Relaxed structures from a DFT study of O on N's site in a stack of amorphous HfO2 between TiN(001) electrodes

They can include metastable forms and reference structures, such as a clean host or a free molecule. Learned potentials proposed many of the starting structures, and made any amorphous part.

A periodic cell (Hf53N64O107Ti65), relaxed in r2SCAN:
289
Lattice="10.79 0 0 0 10.79 0 -0.3902 -0.1193 27.2244" pbc="T T T"
Ti 2.404 0.711 0.048
Ti 5.701 5.715 0.027
N 1.151 6.934 0.03
N 0.324 0.305 0.058
N 4.483 1.155 0.052
Ti 6.539 1.665 0.069
N 8.628 1.983 0.068
Ti 10.694 2.307 0.089
Ti 8.166 4.061 0.062
Ti 1.621 4.916 0.053
N 7.775 6.141 0.053
Ti 9.853 6.546 0.084
Ti 3.242 7.333 0.05
Ti 7.322 8.136 0.065
Ti 0.753 9.031 0.099
Ti 4.874 9.875 0.074
Ti 9.076 10.767 0.113
N 2.403 0.73 2.131
Ti 4.477 1.147 2.126
N 6.544 1.572 2.138
N 10.704 2.388 2.13
Ti 2.002 2.796 2.095
N 4.057 3.225 2.091
Ti 6.122 3.631 2.112
N 8.202 4.056 2.13
Ti 10.294 4.469 2.085
N 1.574 4.872 2.112
Ti 3.626 5.3 2.085
N 5.711 5.713 2.094
Ti 7.784 6.134 2.141
N 9.863 6.54 2.141
Ti 1.153 6.938 2.14
N 3.231 7.365 2.111
Ti 5.315 7.789 2.129
N 7.372 8.208 2.124
Ti 9.444 8.609 2.081
Ti 2.822 9.443 2.055
N 4.884 9.864 2.14
Ti 6.943 10.3 2.066
Ti 0.326 0.327 2.159
Ti 8.622 1.982 2.151
N 0.742 9.029 2.151
N 9.038 10.702 2.15
N 4.47 1.15 4.25
Ti 10.702 2.393 4.228
N 1.982 2.804 4.221
Ti 4.044 3.23 4.222
N 6.128 3.638 4.228
Ti 8.216 4.05 4.238
N 10.285 4.467 4.221
Ti 1.572 4.876 4.213
N 3.638 5.296 4.226
Ti 5.705 5.721 4.228
N 7.794 6.13 4.239
N 1.153 6.958 4.226
Ti 3.227 7.381 4.22
N 5.305 7.791 4.213
Ti 7.385 8.222 4.24
N 9.456 8.62 4.244
Ti 0.739 9.043 4.239
N 2.814 9.45 4.237
Ti 4.89 9.855 4.248
N 6.963 10.278 4.237
N 0.324 0.316 4.266
Ti 2.405 0.723 4.258
Ti 6.547 1.544 4.259
N 8.623 1.974 4.253
Ti 9.867 6.544 4.254
Ti 9.034 10.689 4.27
Ti 1.968 2.797 6.341
N 4.05 3.222 6.338
Ti 6.127 3.626 6.305
N 8.21 4.042 6.342
Ti 10.299 4.473 6.333
N 5.719 5.71 6.315
Ti 7.799 6.106 6.35
N 9.874 6.536 6.35
Ti 1.137 6.974 6.304
N 3.23 7.376 6.31
Ti 5.319 7.795 6.295
N 7.394 8.202 6.34
N 0.737 9.041 6.345
N 4.89 9.871 6.348
Ti 0.317 0.32 6.371
N 2.388 0.751 6.359
Ti 4.464 1.182 6.396
N 6.549 1.559 6.355
Ti 8.612 1.984 6.361
N 10.692 2.392 6.378
N 1.566 4.883 6.362
Ti 3.65 5.269 6.379
Ti 9.487 8.61 6.384
Ti 2.791 9.471 6.412
Ti 6.974 10.281 6.394
N 9.039 10.691 6.386
Ti 3.225 7.355 8.285
Ti 2.342 0.759 8.423
Ti 6.577 1.439 8.412
Ti 3.932 3.278 8.405
O 6.125 3.629 8.353
Ti 8.327 3.997 8.393
Ti 5.707 5.849 8.364
Ti 9.951 6.521 8.421
N 1.166 6.977 8.417
N 5.309 7.794 8.419
Ti 7.392 8.25 8.399
Ti 0.726 9.007 8.401
Ti 4.935 9.791 8.392
N 4.461 1.195 8.55
N 8.575 1.962 8.53
Ti -0.079 2.434 8.518
N 1.965 2.828 8.474
N 10.282 4.462 8.455
Ti 1.498 4.894 8.492
N 3.648 5.336 8.527
N 7.802 6.095 8.479
N 2.829 9.425 8.541
Ti 9.04 10.696 8.467
N 0.322 0.33 8.564
N 9.5 8.606 8.563
N 6.971 10.244 8.587
O 8.169 4.029 10.427
O 5.738 5.734 10.401
O 10.396 2.287 10.512
O 7.637 8.131 10.481
O 0.757 9.222 10.526
O 2.442 0.576 10.63
O 6.535 1.291 10.58
O 4.087 3.345 10.566
O 1.676 5.185 10.582
Hf 7.697 5.966 10.62
O 9.832 6.479 10.595
O 4.797 10.046 10.641
Hf 4.441 1.413 10.704
Hf 3.765 5.34 10.713
Hf 2.84 9.253 10.666
O 9.005 10.639 10.699
O 3.432 7.383 11.137
Hf 0.307 0.575 11.209
Hf 8.328 2.202 11.226
Hf 9.723 8.487 11.162
Hf 6.776 9.867 11.266
Hf 0.547 5.575 12.176
O 5.712 8.461 12.535
O 8.335 8.997 12.642
O 7.238 3.03 12.731
O 7.642 6.111 12.679
O 1.284 1.364 12.8
O 4.161 1.646 12.771
O 9.588 1.551 12.806
O 4.224 5.404 12.802
O 10.502 7.402 12.771
O 2.635 9.27 12.828
O -0.108 9.914 12.798
O 6.968 0.25 12.953
O 10.006 4.314 12.968
O 1.885 3.994 13.064
Hf 3.976 7.482 13.269
O 1.876 6.596 13.528
Hf 2.792 0.434 13.746
Hf 3.794 3.598 13.703
Hf 7.192 7.766 13.813
Hf 8.961 10.649 13.805
Hf 7.785 4.467 13.863
Hf 0.389 2.849 13.962
Hf 0.831 8.461 14.129
O 5.471 7.166 14.682
O 4.429 10.282 14.725
Hf 6.101 0.719 14.782
O 2.448 2.189 14.842
O 7.377 9.394 15.017
O 5.006 2.344 15.14
O 6.25 4.693 15.08
O 8.047 1.175 15.164
O 2.939 7.889 15.176
O 1.748 10.147 15.173
O 9.936 9.569 15.309
O 8.955 3.86 15.378
O 0.581 4.62 15.437
O 8.172 6.537 15.362
O -0.088 1.535 15.495
O 3.442 4.522 15.489
Hf 2.042 5.978 15.61
O 0.289 7.156 15.789
Hf 9.746 5.505 16.408
Hf 6.204 6.192 16.387
Hf 3.761 9.402 16.451
Hf 3.54 2.605 16.612
Hf 0.408 10.621 16.65
O 6.205 -0.043 16.737
Hf 9.033 2.283 16.653
Hf 8.021 9.61 16.939
O 3.291 0.658 17.076
O 4.794 7.752 17.12
O 9.335 0.409 17.408
O 7.359 2.408 17.673
O 10.197 3.629 17.705
O 7.68 5.258 17.698
O 2.101 6.365 17.682
O 1.979 9.286 17.711
O 5.018 5.188 17.806
O 7.261 7.865 17.847
O 4.939 2.508 18.042
O 2.37 3.592 17.991
O 10.131 9.093 17.986
O 1.023 1.089 18.125
O 10.058 6.403 18.273
Hf 0.799 7.74 18.532
O 4.49 9.87 18.485
Hf 5.955 0.817 18.677
Hf 6.399 3.846 18.688
O 7.571 10.403 18.852
Hf 3.291 5.224 18.952
Hf 2.678 0.101 19.058
Hf 0.685 2.877 19.124
Hf 5.388 8.089 19.054
Hf 8.317 6.512 19.408
Hf 9.524 10.379 19.597
O 9.743 1.596 19.791
O 3.8 7.042 19.935
O 6.83 2.114 20.078
O 6.385 6.623 20.089
O 0.709 10.034 20.105
O 4.438 1.001 20.194
O 4.698 4.214 20.229
O 7.629 4.538 20.234
O 8.651 8.475 20.192
O 1.958 1.632 20.422
O 2.069 4.361 20.407
O 1.153 7.085 20.396
O 10.346 3.817 20.556
O 5.958 9.337 20.609
O 3.057 9.64 20.761
Hf 8.538 2.801 20.87
O 9.369 6.249 21.197
Hf 3.437 2.844 21.489
Hf 0.447 5.356 21.51
Hf 5.749 5.369 21.681
Hf 1.508 -0.021 21.837
Hf 2.789 7.637 21.771
Hf 7.658 9.063 21.845
Hf 4.72 10.438 21.811
O 9.066 10.619 21.787
O 3.296 0.957 22.556
O 6.657 7.236 22.643
O 4.979 3.499 22.696
O 4.168 6.166 22.664
O 8.417 2.366 22.779
O 1.718 6.234 22.832
O 4.276 8.664 22.778
O 2.22 3.544 22.95
O 1.713 9.112 22.922
O 0.541 1.209 23.048
O 7.092 4.777 23.011
O 6.441 10.38 22.954
O 10.077 4.802 23.117
Hf 8.548 6.198 23.067
O 8.996 8.205 23.105
Hf 9.437 0.991 23.595
Hf 2.957 5.234 24.309
Hf 5.173 7.555 24.304
Hf 5.937 3.593 24.601
Hf 1.725 2.385 24.667
O 5.128 5.554 24.988
O 3.087 7.256 24.987
Hf 2.326 9.276 24.973
O 8.566 10.518 24.955
O 6.115 1.616 25.073
O 10.352 2.301 25.058
O 3.615 3.306 25.096
Hf 9.845 4.316 25.108
O 9.254 6.388 25.055
O 6.942 8.28 25.116
Hf 9.209 8.473 25.121
O 4.545 9.542 25.125
Hf 6.397 10.447 25.068
O 2.13 0.504 25.164
O 7.859 3.891 25.244
O 1.196 4.558 25.151
O 0.34 8.933 25.214
N 1.609 2.638 27.069
N 5.73 3.559 27.075
N 2.431 9.297 27.135
Ti 3.677 3.093 27.208
N 9.901 4.335 27.209
N 3.245 5.181 27.173
N 4.92 7.655 27.197
N 9.041 8.519 27.222
N 6.568 10.21 27.179
